Relaxed structures: amorphous SiO2/HfO2 with an oxide layer of 50% Mo and 50% Sr

Each slab has the added oxide between SiO2 below and HfO2 above. Learned potentials melted, quenched and relaxed it. DFT then relaxed only its middle, for up to 12 steps.

A slab (Hf24Mo4O112Si24Sr4), relaxed in r2SCAN:
168
Lattice="10.5 0 0 0 10.5 0 0 0 30" pbc="T T F"
O 7.487 4.775 5.215
O 4.785 4.361 5.324
O 6.222 2.207 5.487
O 9.976 4.324 5.649
O 2.153 3.563 5.684
O 9.567 6.902 5.68
Si 6.265 3.812 5.773
O 1.538 8.068 5.9
O 0.274 1.742 5.974
Si 8.825 5.439 5.978
O 6.051 10.086 6.047
O 8.296 1.01 6.141
O 9.984 9.557 6.069
Si 0.625 3.317 6.218
Si 3.409 4.463 6.207
O 2.889 5.972 6.229
O 4.306 8.141 6.304
Si 10.488 8.053 6.418
Si 6.728 1.001 6.471
Si 9.77 0.587 6.562
Si 2.859 7.511 6.669
Si 5.507 8.925 7.05
O 6.395 3.799 7.394
O 8.242 5.737 7.464
O 6.797 7.999 7.488
O 3.838 4.085 7.741
O 0.604 3.731 7.773
O 6.477 1.127 8.099
O 0.049 7.833 8.07
O 9.853 0.628 8.169
Si 7.15 6.618 8.281
O 2.609 7.785 8.252
Si 5.287 4.387 8.403
O 4.895 9.647 8.369
O 5.663 5.964 8.469
O 1.373 5.757 8.868
Si 1.265 7.324 9.027
Si 5.334 0.461 9.224
Si 1.039 4.265 9.235
O 1.482 10.142 9.528
Si 10.418 0.113 9.657
O 7.702 6.937 9.735
O 5.163 3.66 9.841
O 3.865 0.674 9.901
Sr 7.929 2.783 10.009
O 2.297 3.638 10.036
O 10.122 4.291 10.077
O 9.398 9.456 10.207
O 3.837 5.783 10.344
O 6.318 0.879 10.452
Si 2.873 9.978 10.523
O 1.135 7.643 10.592
O 3.848 8.576 10.599
O 10.117 1.395 10.655
Si 3.727 4.174 10.732
Si 7.449 6.691 11.326
Si 4.168 7.096 11.273
O 8.172 5.207 11.557
O 5.832 6.907 11.618
Si 9.778 4.709 11.657
Si 8.818 9.192 11.725
O 7.256 9.586 11.908
Si 6.703 0.578 12.043
O 8.601 7.61 12.031
O 2.331 10.225 11.967
O 7.987 1.587 12.209
O 3.896 3.756 12.218
O 0.467 5.673 12.189
Si 1.347 7.102 12.152
Si 9.725 1.571 12.341
O 9.66 3.289 12.347
O 2.968 6.9 12.389
O 9.678 10.227 12.646
O 5.463 0.735 12.992
O 0.786 8.149 13.181
O 0.5 1.548 13.361
Hf 1.161 10.12 13.684
Sr 2.542 3.075 14.005
O 3.029 0.596 14.28
O 4.788 8.76 14.25
Mo 4.665 10.409 14.6
O 6.046 0.532 15.555
O 1.042 9.975 15.584
O 8.884 0.429 15.86
O 2.132 4.483 15.904
O 9.82 5.928 15.987
O 3.729 2.396 16.076
O 7.703 3.169 16.207
O 5.447 4.739 16.331
O 3.87 9.998 16.518
O 1.541 7.638 16.791
Hf 7.43 1.243 16.899
O 9.464 8.535 16.917
Sr 10.229 3.659 16.959
Hf 10.335 0.024 17.117
Mo 2.976 1.157 17.145
O 1.237 1.711 17.054
Hf 3.545 4.635 17.16
Mo 10.462 6.923 17.242
Mo 6.734 4.152 17.507
Hf 3.172 8.432 17.855
O 9.17 1.644 18.025
O 3.513 6.472 17.97
O 6.642 7.279 18.034
O 6.31 2.543 18.25
O 8.249 4.824 18.198
O 0.697 5.526 18.277
O 1.966 10.123 18.268
O 6.825 10.308 18.312
O 3.75 1.617 18.579
Hf 8.091 8.552 18.551
O 5.651 4.89 18.914
O 9.398 7.037 18.924
O 2.866 4.133 18.974
O 9.592 9.965 19.035
O 4.574 8.735 19.314
O 2.085 8.022 19.658
Hf 2.235 5.911 19.815
Hf 5.814 6.781 19.752
Hf 9.303 1.301 20.04
O 9.602 3.27 19.973
Hf 9.236 5.194 20.132
Hf 5.887 10.103 20.193
O 7.009 8.504 20.329
Hf 2.207 9.975 20.346
Sr 4.719 3.316 20.436
O 0.681 0.718 20.741
O 7.424 0.925 20.738
O 7.442 5.893 20.726
O 4.043 6.074 20.735
O 3.972 0.448 20.771
O 0.513 5.877 20.828
O 2.246 4.637 22.416
O 5.748 4.634 22.414
O 9.243 4.636 22.413
O 2.25 9.887 22.42
O 5.743 9.885 22.414
O 9.245 9.884 22.417
O 2.245 1.914 22.612
O 5.744 1.913 22.613
O 9.245 1.911 22.61
O 2.246 7.165 22.61
O 5.746 7.162 22.608
O 9.246 7.164 22.611
Hf 0.495 0.801 22.901
Hf 3.994 0.799 22.902
Hf 7.493 0.8 22.898
Hf 0.495 6.052 22.898
Hf 3.995 6.05 22.897
Hf 7.495 6.05 22.897
Hf 2.245 3.387 24.001
Hf 5.745 3.388 24.001
Hf 9.244 3.388 23.998
Hf 2.247 8.636 24.003
Hf 5.746 8.637 23.999
Hf 9.246 8.637 24.002
O 0.494 2.242 24.425
O 3.993 2.241 24.427
O 7.495 2.242 24.423
O 0.492 4.684 24.372
O 3.996 4.682 24.372
O 7.495 4.684 24.375
O 0.496 7.491 24.425
O 3.997 7.489 24.423
O 7.496 7.491 24.423
O 0.494 9.933 24.376
O 3.999 9.932 24.378
O 7.493 9.933 24.373

A slab (Hf24Mo4O112Si24Sr4), relaxed in r2SCAN:
168
Lattice="10.5 0 0 0 10.5 0 0 0 30" pbc="T T F"
O 8.751 1.072 5.22
O 0.899 1.515 5.336
O 9.747 3.645 5.427
O 7.981 8.925 5.497
O 6.188 0.344 5.697
O 9.071 6.394 5.703
O 3.649 1.097 5.751
Si 9.928 2.061 5.807
Si 7.746 10.481 5.937
O 7.373 4.471 6.076
Si 8.949 4.845 6.208
Si 2.13 1.106 6.335
Si 8.864 7.868 6.378
Si 5.07 1.144 6.55
O 10.311 8.581 6.457
O 5.533 2.681 6.716
O 1.906 10.106 6.911
Si 6.373 3.944 7.226
O 9.815 1.931 7.436
O 8.029 0.079 7.542
O 2.064 2.247 7.468
O 5.334 5.141 7.567
Si 0.784 9.171 7.595
O 9.45 4.824 7.766
O 8.181 7.773 7.863
O 4.922 0.519 8.05
O 1.421 7.861 8.28
Si 9.256 0.728 8.375
O 7.304 3.575 8.52
O 10.433 10.126 8.607
O 3.167 4.187 8.716
Si 4.35 5.271 8.836
Si 2.384 2.801 8.931
O 3.718 6.763 8.915
Si 8.617 4.466 9.085
Si 7.729 7.201 9.334
O 6.366 6.283 9.488
Si 4.687 0.958 9.58
Si 2.357 7.37 9.55
O 3.271 1.706 9.722
O 8.773 1.092 9.839
O 8.689 5.964 9.795
O 1.158 3.075 9.874
O 5.821 1.899 10.229
O 9.272 3.589 10.212
O 1.431 6.286 10.343
O 4.706 4.833 10.399
O 4.685 10.085 10.361
O 7.454 8.277 10.52
O 2.787 8.419 10.738
Si 6.142 5.345 10.858
Si 0.104 3.29 11.029
O 6.97 4.022 11.298
Si 9.057 0.944 11.445
Si 6.395 2.479 11.615
Si 3.948 9.306 11.552
O 10.335 1.947 11.861
Si 0.913 6.054 11.85
O 0.44 4.513 12.032
Si 6.725 7.924 11.972
O 9.428 10.03 11.96
O 7.758 1.71 12.105
O 6.412 6.314 12.097
O 10.191 7.068 12.221
O 5.254 8.54 12.194
O 3.197 10.176 12.649
O 5.52 2.619 12.928
O 2.156 6.32 12.872
O 7.823 8.116 13.13
Sr 0.864 9.621 13.107
Si 9.174 7.308 13.516
Sr 7.846 3.807 13.905
Sr 3.964 1.384 14.241
O 8.899 5.928 14.308
Si 2.437 6.285 14.462
O 2.075 3.105 14.631
O 10.083 8.078 14.611
O 9.886 2.637 14.849
O 3.805 5.431 14.815
O 6.021 10.458 14.834
O 2.563 7.815 14.957
O 1.221 5.507 15.212
Mo 0.673 3.538 15.596
O 1.238 10.318 15.572
O 6.448 4.633 15.79
O 3.81 9.921 16.044
Hf 9.998 6.622 16.128
Mo 4.896 5.194 16.291
Mo 2.276 9.182 16.336
Mo 6.236 0.17 16.524
O 7.929 0.523 16.587
O 9.845 4.633 16.55
O 5.294 1.759 16.807
O 4.941 6.782 16.978
O 1.051 7.695 17.084
O 1.163 2.779 17.159
O 8.535 7.379 17.152
O 4.306 4.098 17.545
O 5.861 9.147 17.501
Sr 8.674 2.431 17.915
O 2.411 9.434 18.204
O 0.012 0.93 18.817
O 6.535 0.972 18.835
Hf 5.172 2.477 18.875
O 6.671 6.284 18.911
O 10.393 6.272 18.922
Hf 5.298 7.812 18.901
O 3.252 1.604 19.045
Hf 1.325 2.419 19.141
O 3.315 6.941 19.099
Hf 8.535 7.326 19.071
O 6.924 3.542 19.21
Hf 1.383 7.841 19.152
O 9.94 8.712 19.568
O 10.023 3.374 19.703
O 7.162 8.634 19.817
O 1.879 4.187 20.004
O 4.738 9.322 20.148
O 4.715 4.045 20.261
Hf 3.23 0.079 20.425
Hf 6.571 5.032 20.447
Hf 10.471 5.07 20.488
Hf 3.326 5.484 20.51
Hf 6.644 10.442 20.483
Hf 10.337 10.438 20.475
O 1.668 9.29 20.613
O 8.526 5.994 20.826
O 8.496 0.764 20.947
O 1.468 1.321 20.979
O 5.026 1.263 20.966
O 1.503 6.523 20.993
O 5.109 6.512 20.985
O 3.27 -0.001 22.619
O 10.268 0.004 22.621
O 3.268 5.247 22.623
O 6.769 5.248 22.621
O 10.276 5.255 22.626
O 6.774 10.498 22.619
O 3.271 2.525 22.815
O 6.773 2.525 22.815
O 10.271 2.532 22.812
O 3.271 7.774 22.817
O 6.773 7.774 22.816
O 10.273 7.78 22.815
Hf 1.519 1.413 23.101
Hf 5.021 1.411 23.102
Hf 8.523 1.412 23.104
Hf 1.521 6.662 23.11
Hf 5.021 6.661 23.106
Hf 8.523 6.663 23.105
Hf 3.27 3.996 24.206
Hf 6.772 3.996 24.204
Hf 10.272 3.998 24.207
Hf 3.272 9.248 24.203
Hf 6.773 9.247 24.204
Hf 10.272 9.25 24.205
O 1.52 0.042 24.573
O 5.021 0.04 24.575
O 8.52 0.041 24.579
O 1.519 2.848 24.63
O 5.022 2.848 24.629
O 8.523 2.849 24.632
O 1.521 5.291 24.586
O 5.02 5.289 24.579
O 8.519 5.29 24.576
O 1.521 8.101 24.633
O 5.022 8.099 24.63
O 8.523 8.099 24.632

A slab (Hf24Mo4O112Si24Sr4), relaxed in r2SCAN:
168
Lattice="10.5 0 0 0 10.5 0 0 0 31" pbc="T T F"
O 8.5 3.417 5.377
O 6.526 1.433 5.896
Si 7.221 2.867 6.297
O 3.839 0.305 6.465
O 5.876 3.805 6.51
Si 9.366 3.855 6.767
Si 5.399 0.698 6.862
O 9.153 5.465 6.919
O 0.466 3.497 6.987
O 6.089 9.77 7.13
O 1.533 9.385 7.316
Si 2.679 0.043 7.613
O 8.234 2.994 7.649
O 3.312 3.668 7.61
O 7.688 7.738 7.707
O 1.906 1.447 7.845
Si 4.943 3.433 7.821
Si 1.785 3.06 7.912
Si 8.811 6.591 8.04
O 5.182 1.82 8.052
O 10.291 7.312 8.232
Si 6.584 8.789 8.297
Si 1.046 8.331 8.495
O 2.461 7.602 8.939
O 5.242 8.067 8.92
O 5.672 4.279 9
O 3.459 9.999 8.959
O 8.081 5.749 9.237
O 7.314 9.8 9.346
O 1.367 3.552 9.408
Si 3.756 8.474 9.491
O 0.505 9.265 9.709
Si 6.878 4.928 9.997
Si 1.31 3.036 10.921
O 7.699 3.902 11.021
O 3.651 8.143 11.037
Si 7.303 9.654 10.975
O 2.045 1.586 11.135
O 6.171 5.952 11.061
Si 10.265 9.342 11.136
O 10.234 3.164 11.201
O 8.719 8.797 11.199
O 5.932 9.128 11.543
O 7.574 0.584 11.725
O 10.162 0.365 11.755
O 2.041 4.068 11.945
Si 8.973 3.709 12.01
O 0.721 8.47 12.076
Si 3.104 1.21 12.341
Si 4.38 8.781 12.341
O 3.991 10.411 12.297
O 4.123 2.504 12.36
Si 8.87 0.796 12.647
O 4.264 5.199 12.647
Si 5.593 6.117 12.563
Si 3.407 3.887 12.795
O 9.369 5.024 12.915
O 8.779 2.41 13.073
O 5.231 7.561 13.145
Si 1.471 8.19 13.471
O 3.027 8.47 13.479
O 2.204 1.264 13.73
O 6.607 5.519 13.721
O 1.049 6.586 13.758
Si 9.945 6.164 13.982
O 9.108 7.577 14.003
O 8.892 10.37 13.999
O 3.028 3.637 14.376
O 0.651 9.025 14.64
Si 9.509 9.024 14.759
Si 2.358 2.237 15.014
O 9.979 5.466 15.432
Sr 9.04 3.177 15.494
Mo 6.221 5.616 15.565
O 1.073 2.732 15.809
Sr 2.029 5.263 15.866
O 4.525 5.628 15.917
O 3.512 1.61 16.012
O 6.899 4.141 16.129
O 6.426 1.312 16.248
O 8.987 9.014 16.266
O 7.014 6.952 16.386
Mo 4.978 1.664 17.15
Sr 6.727 9.242 17.124
O 4.371 8.233 17.275
Sr 9.794 6.937 17.474
O 1.863 7.022 17.523
O 9.549 2.242 17.598
O 5.055 3.149 17.972
O 1.3 4.362 18.129
O 5.032 0.286 18.31
O 8.748 5.075 18.343
Mo 3.086 7.986 18.384
Mo 0.44 2.793 18.45
O 1.697 1.59 18.563
O 2.051 9.427 18.587
O 3.299 6.44 19.718
O 10.177 1.244 20.017
O 6.705 6.409 20.017
O 10.459 6.369 20.04
O 4.034 8.754 19.993
O 7.001 9.149 20.018
O 10.483 3.733 20.091
O 10.23 9.199 20.148
Hf 1.44 0.083 20.241
O 6.953 1.155 20.158
O 6.754 3.908 20.19
Hf 8.428 5.213 20.174
O 3.369 3.914 20.256
Hf 5.212 0.004 20.45
O 3.365 0.843 20.378
Hf 1.619 5.17 20.371
Hf 5.116 5.109 20.476
Hf 8.58 10.465 20.602
Hf 6.847 7.785 21.572
Hf 10.39 7.76 21.575
Hf 3.34 2.465 21.686
Hf 6.89 2.569 21.683
O 8.601 6.749 21.7
Hf 3.415 7.818 21.68
O 1.504 1.456 21.831
Hf 10.291 2.553 21.756
O 1.724 6.659 21.798
O 5.161 1.467 21.916
O 5.038 6.609 21.864
O 1.726 9.222 21.885
O 8.655 3.946 22.035
O 8.623 1.379 22.059
O 1.544 3.995 22.098
O 5.13 3.96 22.142
O 5.19 9.221 22.12
O 8.573 9.2 22.15
O 3.378 2.819 23.777
O 6.875 2.823 23.78
O 10.381 2.827 23.776
O 3.38 8.071 23.769
O 6.879 8.075 23.773
O 10.379 8.076 23.777
O 3.381 0.098 23.971
O 6.881 0.102 23.966
O 10.381 0.103 23.963
O 3.379 5.345 23.965
O 6.88 5.349 23.968
O 10.378 5.354 23.974
Hf 1.626 4.234 24.259
Hf 5.129 4.23 24.259
Hf 8.63 4.237 24.261
Hf 1.629 9.485 24.255
Hf 5.131 9.484 24.255
Hf 8.631 9.486 24.255
Hf 3.38 1.568 25.362
Hf 6.88 1.568 25.361
Hf 10.381 1.57 25.358
Hf 3.38 6.818 25.352
Hf 6.88 6.821 25.356
Hf 10.38 6.824 25.362
O 1.626 2.862 25.734
O 5.125 2.863 25.738
O 8.632 2.862 25.731
O 1.632 8.114 25.728
O 5.129 8.113 25.727
O 8.629 8.115 25.729
O 1.628 0.42 25.784
O 5.133 0.421 25.783
O 8.631 0.42 25.784
O 1.632 5.672 25.785
O 5.13 5.672 25.779
O 8.627 5.673 25.79

A slab (Hf24Mo4O112Si24Sr4), relaxed in r2SCAN:
168
Lattice="10.5 0 0 0 10.5 0 0 0 30" pbc="T T F"
O 1.021 2.878 5.309
O 8.848 3.365 5.288
O 9.662 0.844 5.439
O 8.934 8.699 5.436
O 3.728 3.622 5.474
O 1.872 5.429 5.495
O 8.555 5.945 5.518
O 5.6 1.878 5.777
Si 10.038 2.383 5.828
O 6.349 4.383 5.77
Si 2.183 3.877 5.904
Si 7.954 4.515 6.035
O 3.03 7.819 6.123
Si 5.149 3.364 6.222
Si 9.135 7.288 6.237
Si 8.817 10.15 6.171
O 4.617 9.996 6.291
O 7.244 10.468 6.287
O 0.26 7.228 6.415
Si 1.817 6.752 6.451
Si 5.798 0.552 6.667
Si 4.233 8.568 6.958
O 5.679 7.827 7.153
O 10.024 2.492 7.456
O 2.139 3.711 7.525
O 8.223 7.359 7.596
O 8.171 4.303 7.65
O 9.385 9.998 7.672
O 4.959 3.397 7.85
O 2.187 6.271 7.962
O 5.723 0.973 8.249
Si 6.803 7.678 8.322
Si 9.48 3.697 8.398
O 2.955 1.459 8.499
O 0.044 4.913 8.501
O 3.749 8.803 8.472
O 1.15 9.013 8.469
Si 1.66 4.864 8.557
Si 4.514 2.006 8.675
Si 10.202 9.527 8.953
O 6.905 9.067 9.173
O 0.292 0.529 9.41
O 6.532 6.465 9.352
Si 2.481 8.862 9.444
Si 1.833 1.008 9.645
O 9.453 3.19 9.951
O 2.353 4.694 9.993
O 9.293 9.025 10.188
O 4.625 2.081 10.265
O 2.546 10.221 10.338
O 2.396 7.657 10.486
O 5.545 4.445 10.593
Si 7.689 9.274 10.585
O 1.48 2.22 10.651
Si 6.049 5.975 10.816
Si 0.019 2.787 11.168
O 7.472 0.244 11.306
O 4.761 6.818 11.288
Si 4.916 3.199 11.36
Si 2.246 4.528 11.613
O 7.217 8.122 11.569
Si 3.283 7.235 11.787
O 0.686 4.125 11.922
O 7.143 5.738 12.017
O 3.517 3.584 12.092
O 9.667 2.022 12.255
O 6.122 2.515 12.281
O 2.508 5.931 12.376
Si 6.577 0.92 12.511
O 5.279 0.053 12.758
O 3.397 8.406 12.853
Sr 8.203 3.768 13.235
Mo 7.476 7.265 13.366
Sr 10.014 0.006 13.656
O 8.671 8.487 13.66
O 7.516 1.119 13.879
O 5.918 7.768 14.057
Hf 4.539 9.365 14.158
O 8.088 5.93 14.326
O 0.972 1.846 14.427
O 1.238 8.493 14.547
O 3.262 0.308 15.031
O 3.39 3.22 15.027
Mo 2.4 1.846 15.404
Si 7.213 0.703 15.516
O 5.944 10.207 15.454
O 3.635 8.127 15.734
O 8.65 10.476 15.919
Mo 1.849 8.085 16.103
O 10.165 7.92 16.316
O 6.876 2.013 16.392
Sr 4.05 5.016 16.64
O 7.338 8.371 16.685
O 1.799 6.454 17.004
O 1.829 2.102 17.088
Mo 8.935 8.852 17.122
O 1.736 9.472 17.23
O 5.738 6.388 17.408
Sr 5.236 9.017 17.55
O 5.085 3.667 18.326
Hf 6.76 2.363 18.457
O 8.663 7.347 18.548
O 9.613 9.726 18.533
O 8.526 1.533 18.592
O 3.289 0.706 18.87
O 2.617 4.321 18.888
O 7.78 4.294 18.898
Hf 6.929 6.234 18.861
O 3.32 7.791 18.874
O 5.922 0.545 18.95
Hf 1.872 2.339 19.137
Hf 1.829 6.201 19.2
Hf 2.103 9.569 19.286
O 6.143 8.097 19.619
O 0.131 2.955 19.699
O 0.922 0.561 19.905
O 0.083 5.7 19.872
O 0.925 8.062 19.919
Hf 9.398 0.798 20.151
Hf 4.417 4.106 20.194
Hf 9.206 4.205 20.337
O 5.548 5.739 20.329
Hf 4.632 0.892 20.403
Hf 9.489 7.71 20.354
O 5.704 2.581 20.511
Hf 4.537 7.54 20.506
O 3.122 2.449 20.802
O 3.048 5.992 20.849
O 8.3 6.087 20.894
O 3.495 9.488 20.855
O 8.627 9.491 20.891
O 8.41 2.434 20.984
O 9.624 0.729 22.533
O 9.624 4.224 22.536
O 9.624 7.73 22.534
O 4.377 0.732 22.552
O 4.374 4.231 22.551
O 4.377 7.726 22.551
O 1.848 0.728 22.739
O 7.095 0.725 22.736
O 1.85 4.225 22.742
O 7.095 4.227 22.73
O 1.851 7.73 22.741
O 7.096 7.725 22.727
Hf 2.966 2.476 23.038
Hf 8.213 2.477 23.014
Hf 2.967 5.978 23.035
Hf 8.215 5.976 23.014
Hf 2.965 9.479 23.034
Hf 8.213 9.476 23.013
Hf 0.372 0.726 24.122
Hf 5.631 0.724 24.134
Hf 0.376 4.223 24.124
Hf 5.632 4.226 24.131
Hf 0.376 7.727 24.122
Hf 5.633 7.723 24.129
O 4.337 2.48 24.511
O 6.78 2.477 24.547
O 9.582 2.476 24.489
O 4.336 5.978 24.511
O 6.78 5.976 24.545
O 9.583 5.977 24.489
O 4.336 9.479 24.506
O 6.779 9.47 24.547
O 9.58 9.482 24.488
O 1.524 2.474 24.559
O 1.522 5.976 24.551
O 1.521 9.477 24.555

A slab (Hf24Mo4O112Si24Sr4), relaxed in r2SCAN:
168
Lattice="10.5 0 0 0 10.5 0 0 0 30" pbc="T T F"
O 0.058 4.29 5.165
O 0.013 8.662 5.157
O 8.322 10.027 5.236
O 9.067 2.102 5.273
O 1.52 6.485 5.408
O 8.272 7.332 5.431
O 2.605 4.09 5.53
O 2.578 8.879 5.497
O 6.614 1.457 5.554
O 8.034 4.657 5.627
Si 9.26 3.594 5.834
Si 9.034 8.709 5.806
Si 8.101 0.973 5.91
Si 1.323 4.971 5.905
Si 1.286 8.006 5.885
O 4.821 10.1 5.92
O 4.25 2.17 6.014
O 4.728 7.453 6.051
Si 3.943 8.838 6.347
Si 5.319 1.043 6.41
Si 3.852 3.66 6.442
O 4.949 4.838 6.353
Si 8.076 6.075 6.434
Si 5.199 6.271 7.057
O 6.773 6.34 7.318
O 9.126 8.83 7.431
O 8.233 0.871 7.532
O 9.481 3.463 7.451
O 1.112 4.947 7.533
O 9.29 6.03 7.516
O 1.049 8.034 7.498
O 3.565 8.89 7.926
O 5.707 0.946 8
O 3.523 3.583 8.002
Si 10.117 4.784 8.155
Si 10.39 8.672 8.434
O 4.507 6.543 8.504
Si 7.152 0.854 8.751
O 1.491 1.993 8.779
Si 3.84 7.873 9.123
O 0.324 10.118 9.052
Si 2.79 2.864 9.208
O 7.37 2.139 9.714
O 10.399 4.811 9.743
O 9.931 7.726 9.679
O 7.278 10.033 9.72
Si 0.668 1.007 9.8
O 2.458 7.742 9.927
O 3.815 1.87 9.985
O 4.92 8.485 10.152
O 2.282 3.876 10.339
O 9.844 1.719 10.383
Si 1.042 4.683 10.946
Si 8.39 2.135 10.994
O 1.671 0.789 11.08
Si 3.212 1.234 11.341
Si 9.767 7.663 11.306
Si 7.509 9.855 11.324
Si 2.125 7.507 11.507
O 1.819 5.945 11.598
O 8.332 3.558 11.729
O 8.659 8.794 11.728
Si 4.656 8.988 11.654
O 4.073 10.466 11.763
O 7.873 0.835 11.906
O 9.304 6.207 11.862
O 0.712 8.218 11.869
O 0.271 4.049 12.205
O 6.213 9.214 12.17
O 3.479 8.031 12.298
O 3.404 2.302 12.56
Si 9.274 4.657 12.589
O 8.915 4.688 14.106
Mo 4.087 2.192 14.302
O 5.158 0.852 14.482
O 0.857 7.205 14.537
O 5.367 7.174 14.455
Sr 7.192 9.076 14.626
O 4.722 3.694 14.866
O 8.887 0.246 15.243
O 2.695 1.954 15.35
O 8.77 7.418 15.565
Mo 10.47 7.268 15.983
Mo 4.832 7.203 16.086
O 3.219 6.498 16.236
O 4.825 8.995 16.32
Sr 8.205 4.294 16.388
O 7.072 1.958 16.453
Sr 2.436 4.177 16.51
Sr 2.612 10.257 16.511
Mo 8.317 0.781 16.787
O 6.042 6.033 16.819
O 0.297 5.705 16.863
O 0.617 8.758 16.852
O 9.629 2.19 17.027
O 7.203 9.753 16.981
O 4.382 0.711 18.202
O 1.646 1.245 18.259
O 4.101 3.872 18.445
Hf 5.638 9.559 18.417
O 9.525 0.034 18.452
O 6.697 3.854 18.55
O 4.849 7.561 18.558
O 1.419 4.043 18.664
Hf 5.366 5.541 18.743
O 9.551 7.35 18.673
O 2.595 9.272 18.704
Hf 0.03 2.406 18.823
O 9.359 4.242 18.784
O 6.841 0.824 18.948
Hf 5.481 2.307 19.019
Hf 0.43 8.96 18.983
Hf 0.22 5.687 19.263
O 1.527 7.229 19.372
O 7.157 8.929 19.578
Hf 2.76 0.56 19.779
O 6.946 5.95 19.822
O 8.917 2.136 20.033
O 3.853 5.776 20.132
Hf 8.35 0.163 20.204
Hf 3.322 7.797 20.186
Hf 2.781 3.962 20.262
Hf 7.972 4.086 20.346
Hf 8.228 7.433 20.318
O 4.486 9.531 20.445
O 3.929 2.164 20.455
O 1.24 10.059 20.619
O 1.278 2.356 20.677
O 9.58 8.944 20.702
O 6.325 2.784 20.861
O 9.381 5.822 20.852
O 1.278 5.106 21.035
O 7.063 0.011 21.777
O 2.176 8.063 21.934
O 9.599 0.544 21.971
O 9.315 3.686 22.072
O 7.12 4.83 22.135
O 7.292 7.661 22.191
O 3.703 4.045 22.252
O 4.608 7.419 22.333
Hf 0.211 2.213 22.497
Hf 5.195 2.526 22.518
Hf 0.497 9.368 22.533
Hf 5.637 9.264 22.6
O 4.5 0.604 22.673
Hf 0.103 5.475 22.755
O 10.145 7.444 22.869
O 1.524 0.764 23.024
Hf 5.775 5.948 23.28
Hf 8.194 0.449 23.443
O 1.139 3.67 23.503
O 6.828 1.944 23.565
Hf 7.983 3.757 23.66
Hf 2.983 7.584 23.736
Hf 8.367 7.728 23.902
O 5.705 4.02 23.967
O 1.686 5.998 23.962
Hf 3.11 0.355 24.106
O 9.291 2.138 24.086
Hf 2.993 4.257 24.067
O 9.066 5.417 24.146
O 7.017 9.406 24.108
O 9.515 9.5 24.053
O 4.301 9.165 24.226
O 1.788 9.147 24.266
O 4.072 5.97 24.499
O 3.44 2.305 24.581
O 6.834 6.706 24.673
